Relaxed structures from a DFT study of these cases, among others:
- the (201) surface of PtSi (Pnma)
- the (101) surface of PtSi (Pnma)
- the (011) surface of PtSi (Pnma)
- the (110) surface of PtSi (Pnma)
- the (102) surface of PtSi (Pnma)
- the (100) surface of PtSi (Pnma)
- the (001) surface of PtSi (Pnma)
- the (111) surface of PtSi (Pnma)

They can include metastable forms and reference structures, such as a clean host or a free molecule. Learned potentials proposed many of the starting structures, and made any amorphous part.

A slab (22 Pt and 24 Si atoms), relaxed in rev-vdW-DF2 with the first 10 atoms held:
46
Lattice="3.6263 0 0 0 12.7918 0 0 0 28" pbc="T T F"
Si 0.907 3.062 11.713
Si 2.72 5.321 11.652
Pt 2.72 1.121 11.997
Si 2.72 8.749 12.087
Pt 2.72 11.096 12.72
Pt 0.907 5.075 13.285
Si 0.907 7.423 13.917
Pt 0.907 2.259 14.008
Si 2.72 0.317 14.291
Si 0.907 10.85 14.352
Si 0.525 9.722 5.946
Si 2.928 2.431 6.338
Pt 0.771 4.495 6.254
Si 0.483 0.104 6.413
Si 2.63 6.037 6.476
Pt 2.33 11.125 6.767
Pt 2.745 8.257 7.422
Pt 1.116 2.25 8.032
Si 0.91 4.619 8.594
Pt 0.649 12.223 8.81
Si 0.901 7.976 9.014
Si 2.679 10.255 8.982
Pt 2.696 6.086 9.365
Si 2.576 0.931 9.458
Pt 2.784 3.303 10.109
Pt 0.916 10.036 10.648
Si 0.888 12.397 11.289
Pt 0.889 7.268 11.374
Pt 2.702 8.903 14.631
Si 2.701 3.774 14.716
Pt 2.729 6.136 15.356
Pt 0.97 0.078 15.895
Si 0.765 2.448 16.548
Pt 0.884 10.086 16.64
Si 0.866 5.917 17.022
Si 2.713 8.195 16.99
Pt 2.464 3.949 17.195
Si 2.724 11.552 17.411
Pt 2.926 1.13 17.972
Pt 0.93 7.914 18.583
Pt 0.52 5.048 19.237
Si 0.818 10.133 19.529
Si 2.296 3.276 19.592
Si 1.111 0.946 19.668
Pt 2.587 11.676 19.75
Si 2.342 6.45 20.058

A slab (20 Pt and 22 Si atoms), relaxed in rev-vdW-DF2 with the first 10 atoms held:
42
Lattice="3.6263 0 0 0 12.7918 0 0 0 27" pbc="T T F"
Si 0.907 3.062 11.339
Si 2.72 5.321 11.278
Pt 2.72 1.121 11.623
Si 2.72 8.749 11.713
Pt 2.72 11.096 12.346
Pt 0.907 5.075 12.911
Si 0.907 7.423 13.543
Pt 0.907 2.259 13.634
Si 2.72 0.317 13.917
Si 0.907 10.85 13.978
Si 0.907 0.283 6.098
Si 2.721 3.182 6.134
Pt 2.72 11.616 6.402
Si 2.717 5.736 6.472
Pt 2.715 8.162 7.163
Pt 0.907 2.292 7.598
Si 0.903 4.705 7.893
Si 2.718 10.238 8.408
Pt 0.908 12.296 8.497
Si 0.902 7.965 8.636
Si 2.721 0.982 9.081
Pt 2.718 6.041 9.065
Pt 2.721 3.294 9.751
Pt 0.906 10.035 10.183
Si 0.907 12.379 10.932
Pt 0.906 7.29 11.002
Si 2.72 3.792 14.325
Pt 2.719 8.882 14.254
Pt 2.72 6.137 15.073
Pt 0.907 0.086 15.505
Si 0.906 2.398 16.175
Pt 0.906 10.13 16.191
Si 2.72 8.206 16.62
Pt 2.72 3.876 16.759
Si 0.907 5.934 16.849
Si 2.719 11.467 17.364
Pt 2.72 1.087 17.659
Pt 0.906 8.009 18.093
Si 0.906 10.436 18.784
Pt 0.907 4.557 18.855
Si 0.907 0.197 19.122
Si 2.72 3.098 19.158

A slab (20 Pt and 18 Si atoms), relaxed in rev-vdW-DF2 with the first 10 atoms held:
38
Lattice="3.6263 0 0 0 12.7918 0 0 0 26" pbc="T T F"
Si 2.72 5.321 10.934
Si 0.907 3.062 10.995
Pt 2.72 1.121 11.278
Si 2.72 8.749 11.369
Pt 2.72 11.096 12.001
Pt 0.907 5.075 12.566
Si 0.907 7.423 13.199
Pt 0.907 2.259 13.289
Si 2.72 0.317 13.573
Si 0.907 10.85 13.634
Si 2.722 5.934 6.133
Pt 2.723 11.048 6.336
Pt 2.72 8.293 6.824
Si 0.908 4.745 7.429
Pt 0.908 2.379 7.518
Pt 0.91 12.352 8.038
Si 0.908 7.923 8.297
Si 2.722 1.062 8.444
Si 2.72 10.206 8.38
Pt 2.721 6.074 8.696
Pt 2.72 3.326 9.46
Pt 0.907 10.088 9.93
Si 0.907 12.474 10.464
Pt 0.907 7.279 10.652
Pt 2.72 8.893 13.915
Si 2.72 3.697 14.104
Pt 2.72 6.084 14.637
Pt 0.906 0.054 15.108
Pt 0.909 10.097 15.871
Si 0.908 2.317 16.124
Si 0.907 5.965 16.187
Si 2.72 8.248 16.27
Pt 2.723 3.819 16.53
Pt 2.721 1 17.05
Si 2.723 11.426 17.139
Pt 0.907 7.878 17.743
Pt 0.909 5.124 18.231
Si 0.91 10.237 18.435

A slab (22 Pt and 20 Si atoms), relaxed in rev-vdW-DF2 with the first 8 atoms held:
42
Lattice="3.6263 0 0 0 12.7918 0 0 0 27" pbc="T T F"
Pt 0.907 10.079 11.843
Si 0.907 12.427 12.476
Pt 0.907 7.263 12.566
Si 2.72 5.321 12.85
Si 0.907 3.062 12.911
Pt 2.72 1.121 13.194
Si 2.72 8.749 13.285
Pt 2.72 11.096 13.917
Pt 2.718 0.622 6.286
Pt 0.907 7.229 6.829
Si 0.911 9.586 7.03
Si 2.719 2.65 7.391
Pt 0.907 4.44 7.439
Si 0.905 0.08 7.594
Si 2.72 5.998 7.778
Pt 2.724 10.915 7.878
Pt 2.719 8.27 8.793
Pt 0.906 2.227 9.183
Si 0.907 4.569 9.838
Pt 0.909 12.232 9.921
Si 2.72 10.322 10.201
Si 0.906 8.037 10.313
Pt 2.72 6.054 10.53
Si 2.721 0.969 10.568
Pt 2.719 3.298 11.284
Pt 0.905 5.085 14.476
Pt 0.908 2.33 15.231
Si 0.908 7.414 15.192
Si 2.717 0.346 15.448
Si 0.907 10.854 15.56
Pt 2.724 8.943 15.839
Si 2.721 3.814 15.922
Pt 2.717 6.156 16.578
Pt 0.903 0.114 16.967
Pt 0.918 10.261 17.883
Si 0.906 2.385 17.983
Si 2.715 8.303 18.166
Pt 2.72 3.943 18.321
Si 0.906 5.733 18.37
Si 2.729 11.588 18.731
Pt 2.72 1.154 18.932
Pt 0.902 7.761 19.474

A slab (20 Pt and 20 Si atoms), relaxed in rev-vdW-DF2 with the first 8 atoms held:
40
Lattice="3.6263 0 0 0 12.7918 0 0 0 26" pbc="T T F"
Pt 0.907 10.079 11.278
Si 0.907 12.427 11.911
Pt 0.907 7.263 12.001
Si 0.907 3.062 12.346
Si 2.72 5.321 12.285
Pt 2.72 1.121 12.629
Si 2.72 8.749 12.72
Pt 2.72 11.096 13.352
Pt 0.79 7.276 6.289
Si 0.667 9.66 6.516
Si 2.97 2.352 6.888
Pt 0.73 4.436 6.882
Si 0.609 0.061 6.965
Si 2.594 5.981 7.188
Pt 2.462 11.053 7.34
Pt 2.639 8.313 8.202
Pt 1.16 2.238 8.603
Si 0.925 4.559 9.255
Pt 0.728 12.244 9.381
Si 2.681 10.334 9.632
Si 0.835 8.045 9.734
Pt 2.721 6.066 9.945
Si 2.635 0.943 10.051
Pt 2.789 3.302 10.715
Pt 0.837 5.082 13.916
Si 0.99 7.44 14.581
Pt 0.906 2.318 14.686
Si 2.79 0.339 14.896
Si 0.945 10.841 14.999
Pt 2.897 8.931 15.25
Si 2.701 3.825 15.375
Pt 2.466 6.146 16.027
Pt 0.986 0.072 16.429
Pt 1.163 10.124 17.29
Si 1.032 2.403 17.443
Pt 2.896 3.948 17.748
Si 0.657 6.032 17.742
Si 3.015 8.323 17.666
Si 2.959 11.516 18.114
Pt 2.835 1.108 18.342

A slab (24 Pt and 22 Si atoms), relaxed in rev-vdW-DF2 with the first 8 atoms held:
46
Lattice="3.6263 0 0 0 13.2075 0 0 0 28" pbc="T T F"
Pt 2.72 6.573 12.451
Si 2.72 9.126 12.503
Pt 2.72 0.579 12.74
Si 0.907 12.166 13.056
Si 2.72 4.315 13.352
Pt 0.907 2.695 13.668
Si 0.907 7.355 13.906
Pt 0.907 9.908 13.957
Pt 0.552 12.761 6.165
Si 0.866 4.395 6.403
Pt 0.891 6.868 6.647
Si 2.389 11.515 6.979
Pt 2.632 9.175 7.408
Pt 2.594 2.972 7.624
Si 0.786 1.336 7.696
Si 2.698 6.771 8.14
Si 0.826 9.913 8.725
Pt 0.83 5.01 8.786
Pt 1.011 12.399 8.975
Pt 2.856 1.246 9.941
Si 2.696 3.712 9.94
Pt 2.702 8.344 10.187
Si 0.889 6.756 10.508
Si 2.724 12.133 10.714
Pt 0.881 10.489 11.119
Si 1 1.978 11.348
Pt 0.906 4.504 11.515
Pt 2.72 11.977 14.894
Si 2.627 1.295 15.06
Pt 2.745 5.992 15.289
Si 0.902 4.348 15.694
Si 2.737 9.725 15.9
Pt 0.924 8.137 16.221
Pt 0.77 2.028 16.467
Si 0.93 12.769 16.469
Pt 2.615 4.082 17.433
Pt 2.797 11.471 17.622
Si 2.801 6.568 17.683
Si 0.929 9.71 18.268
Si 2.84 1.937 18.713
Pt 1.032 0.301 18.784
Pt 0.995 7.306 19
Si 1.238 4.966 19.43
Pt 2.735 9.613 19.762
Si 2.76 12.086 20.005
Pt 3.075 3.72 20.243

A slab (22 Pt and 22 Si atoms), relaxed in rev-vdW-DF2 with the first 8 atoms held:
44
Lattice="3.6263 0 0 0 13.2075 0 0 0 27" pbc="T T F"
Pt 2.72 6.573 12.214
Si 2.72 9.126 12.265
Pt 2.72 0.579 12.503
Si 0.907 12.166 12.818
Si 2.72 4.315 13.115
Pt 0.907 2.695 13.43
Si 0.907 7.355 13.668
Pt 0.907 9.908 13.719
Si 0.908 4.405 6.145
Pt 0.909 6.87 6.389
Si 2.721 11.45 7.128
Pt 2.72 9.067 7.193
Pt 2.721 3.012 7.405
Si 0.908 1.447 7.516
Si 2.722 6.699 7.885
Pt 0.908 12.443 8.404
Pt 0.908 5.007 8.547
Si 0.907 9.834 8.497
Pt 2.721 1.193 9.688
Si 2.721 3.69 9.728
Pt 2.723 8.351 9.981
Si 0.909 6.747 10.271
Si 2.722 12.122 10.467
Pt 0.909 10.525 10.83
Si 0.908 1.94 11.119
Pt 0.907 4.487 11.272
Pt 2.719 11.994 14.661
Si 2.718 1.333 14.814
Pt 2.721 5.956 15.103
Si 0.907 4.359 15.466
Si 2.721 9.734 15.662
Pt 0.909 8.131 15.952
Pt 0.904 2.081 16.245
Si 0.906 12.791 16.205
Si 2.717 6.648 17.436
Pt 2.72 11.474 17.386
Pt 2.717 4.038 17.529
Si 0.904 9.782 18.048
Si 2.721 1.827 18.417
Pt 0.908 0.262 18.528
Pt 0.903 7.414 18.74
Si 0.904 5.031 18.805
Pt 2.716 9.612 19.544
Si 2.717 12.078 19.788

A slab (24 Pt and 24 Si atoms), relaxed in rev-vdW-DF2 with the first 8 atoms held:
48
Lattice="3.6263 0 0 0 13.2075 0 0 0 28" pbc="T T F"
Si 2.72 12.13 12.013
Pt 0.907 10.51 12.329
Si 0.907 1.963 12.566
Pt 0.907 4.516 12.618
Pt 2.72 6.573 13.668
Si 2.72 9.126 13.719
Pt 2.72 0.579 13.957
Si 0.907 12.166 14.273
Si 2.721 6.014 6.092
Pt 2.72 3.605 6.187
Si 2.721 1.202 6.376
Si 0.909 9.249 6.544
Pt 2.723 10.766 6.457
Pt 0.908 13.027 7.04
Pt 0.908 7.004 7.386
Si 0.907 4.327 7.468
Si 2.72 11.648 8.594
Pt 2.719 8.978 8.665
Si 0.906 1.306 8.913
Pt 2.719 2.915 8.949
Si 2.719 6.706 9.386
Pt 0.906 5.111 9.755
Si 0.907 9.822 10
Pt 0.907 12.36 10.093
Pt 2.72 1.178 11.164
Si 2.72 3.713 11.175
Pt 2.72 8.366 11.43
Si 0.907 6.755 11.678
Si 2.719 4.334 14.608
Pt 0.906 2.723 14.856
Si 0.906 7.376 15.11
Pt 0.906 9.911 15.122
Pt 2.719 11.936 16.193
Si 2.721 1.267 16.286
Pt 2.719 5.978 16.531
Si 0.906 4.383 16.899
Pt 0.906 8.174 17.337
Si 2.719 9.782 17.373
Pt 0.908 2.11 17.621
Si 0.906 12.648 17.691
Si 2.72 6.764 18.817
Pt 2.719 4.085 18.9
Pt 2.717 11.269 19.246
Si 2.716 1.839 19.741
Pt 0.901 0.323 19.829
Si 0.904 9.887 19.911
Pt 0.907 7.484 20.1
Si 0.905 5.076 20.192

A slab (22 Pt and 22 Si atoms), relaxed in rev-vdW-DF2 with the first 8 atoms held:
44
Lattice="3.6263 0 0 0 13.2075 0 0 0 27" pbc="T T F"
Si 2.72 12.13 11.724
Pt 0.907 10.51 12.04
Si 0.907 1.963 12.277
Pt 0.907 4.516 12.329
Pt 2.72 6.573 13.379
Si 2.72 9.126 13.43
Pt 2.72 0.579 13.668
Si 0.907 12.166 13.984
Pt 2.732 10.654 6.171
Si 0.917 9.117 6.3
Si 2.717 1.291 6.613
Pt 0.904 13.014 6.906
Si 0.904 4.51 7.197
Pt 0.906 6.97 7.419
Pt 2.72 3.067 8.334
Si 2.72 11.639 8.274
Pt 2.708 9.016 8.453
Si 0.906 1.392 8.788
Si 2.719 6.688 9.054
Pt 0.906 5.056 9.569
Si 0.898 9.863 9.727
Pt 0.907 12.379 9.825
Pt 2.72 1.224 10.81
Si 2.72 3.699 10.816
Pt 2.723 8.336 11.154
Si 0.908 6.757 11.44
Si 2.715 4.332 14.268
Pt 0.899 2.753 14.554
Si 0.905 7.39 14.891
Pt 0.908 9.865 14.898
Pt 2.723 11.917 15.883
Si 2.736 1.226 15.98
Pt 2.716 6.033 16.139
Si 0.905 4.401 16.654
Si 2.716 9.697 16.92
Pt 0.928 2.072 17.255
Pt 0.901 8.022 17.374
Si 0.907 12.657 17.435
Pt 2.719 4.119 18.29
Si 2.72 6.578 18.511
Pt 2.711 11.283 18.802
Si 0.9 9.798 19.095
Si 2.694 1.971 19.407
Pt 0.877 0.435 19.537

A slab (20 Pt and 22 Si atoms), relaxed in rev-vdW-DF2 with the first 8 atoms held:
42
Lattice="3.6263 0 0 0 13.2075 0 0 0 27" pbc="T T F"
Si 2.72 12.13 11.409
Pt 0.907 10.51 11.724
Si 0.907 1.963 11.962
Pt 0.907 4.516 12.013
Pt 2.72 6.573 13.063
Si 2.72 9.126 13.115
Pt 2.72 0.579 13.352
Si 0.907 12.166 13.668
Si 0.907 9.125 6.121
Si 2.726 1.334 6.387
Pt 0.914 13.092 6.74
Si 0.909 4.53 6.903
Pt 0.907 6.957 7.186
Si 2.72 11.565 7.825
Pt 2.721 9.096 7.919
Pt 2.722 3.108 8.041
Si 0.908 1.431 8.601
Si 2.721 6.749 8.802
Pt 0.908 5.06 9.29
Si 0.907 9.855 9.378
Pt 0.903 12.347 9.508
Pt 2.718 1.221 10.49
Si 2.72 3.714 10.518
Pt 2.72 8.368 10.793
Si 0.907 6.779 11.13
Si 2.72 4.31 13.947
Pt 0.907 2.721 14.283
Si 0.907 7.375 14.558
Pt 0.906 9.868 14.587
Pt 2.719 11.949 15.568
Si 2.719 1.234 15.699
Pt 2.72 6.029 15.786
Si 0.907 4.339 16.275
Si 2.72 9.657 16.476
Pt 0.907 7.981 17.035
Pt 0.906 1.993 17.158
Si 0.907 12.731 17.251
Pt 2.72 4.131 17.89
Si 2.72 6.559 18.173
Pt 2.721 11.205 18.336
Si 0.908 9.755 18.69
Si 2.72 1.964 18.956

A slab (20 Pt and 20 Si atoms), relaxed in rev-vdW-DF2 with the first 8 atoms held:
40
Lattice="3.6263 0 0 0 13.2075 0 0 0 26" pbc="T T F"
Si 2.72 12.13 11.112
Pt 0.907 10.51 11.428
Si 0.907 1.963 11.665
Pt 0.907 4.516 11.717
Pt 2.72 6.573 12.767
Si 2.72 9.126 12.818
Pt 2.72 0.579 13.056
Si 0.907 12.166 13.372
Si 2.728 1.372 6.091
Pt 0.916 13.14 6.451
Si 0.908 4.606 6.583
Pt 0.906 7.01 6.953
Si 2.72 11.584 7.546
Pt 2.723 9.195 7.714
Pt 2.727 3.112 7.753
Si 0.911 1.473 8.317
Si 2.72 6.801 8.45
Pt 0.91 5.032 8.997
Si 0.91 9.894 9.034
Pt 0.902 12.393 9.216
Pt 2.717 1.233 10.215
Si 2.72 3.731 10.224
Pt 2.717 8.334 10.527
Si 0.905 6.76 10.798
Si 2.725 4.329 13.686
Pt 0.914 2.755 13.957
Si 0.908 7.358 14.26
Pt 0.904 9.856 14.269
Pt 2.711 11.904 15.268
Si 2.714 1.196 15.449
Pt 2.725 6.058 15.487
Si 0.906 4.288 16.034
Si 2.723 9.617 16.167
Pt 0.912 7.978 16.73
Pt 0.9 1.894 16.77
Si 0.905 12.713 16.937
Pt 2.718 4.079 17.531
Si 2.725 6.484 17.901
Pt 2.736 11.157 18.033
Si 0.92 9.718 18.393
